Relaxed crystal structures

ZrGe2O6 (P-31m), relaxed in HSE06:
{"group": "P-31m", "cell": {"a": 4.861, "c": 4.569}, "sites": [["Zr", "1a", 0, 0, 0], ["Ge", "2d", "1/3", "2/3", 0.5], ["O", "6k", 0.3522, 0, 0.274]]}

CeGeO4 (I41/amd), relaxed in HSE06:
{"group": "I4_1/amd", "origin": 2, "cell": {"a": 7.043, "c": 6.461}, "sites": [["Ce", "4a", 0, 0.75, 0.125], ["Ge", "4b", 0, 0.25, 0.375], ["O", "16h", 0, 0.0651, 0.194]]}
